Relaxed structures: CuSiAsS

In CuSiAsS, every As atom was replaced by P, Sb or Bi. Each began in the structure of CuSiAsS, and the atoms and the lattice relaxed within its symmetry.

CuSiSbS (R3m), held on the lattice of CuSiAsS, relaxed in r2SCAN:
{"group": "R3m", "cell": {"a": 3.774, "c": 18.5}, "sites": [["Cu", "3a", 0, 0, 0.9911], ["S", "3a", 0, 0, 0.6351], ["Sb", "3a", 0, 0, 0.1253], ["Si", "3a", 0, 0, 0.5227]]}

CuSiSbS (R3m), held on the lattice of CuSiAsS, relaxed in PBEsol:
{"group": "R3m", "cell": {"a": 3.759, "c": 18.34}, "sites": [["Cu", "3a", 0, 0, 0.9891], ["S", "3a", 0, 0, 0.6372], ["Sb", "3a", 0, 0, 0.1245], ["Si", "3a", 0, 0, 0.5233]]}
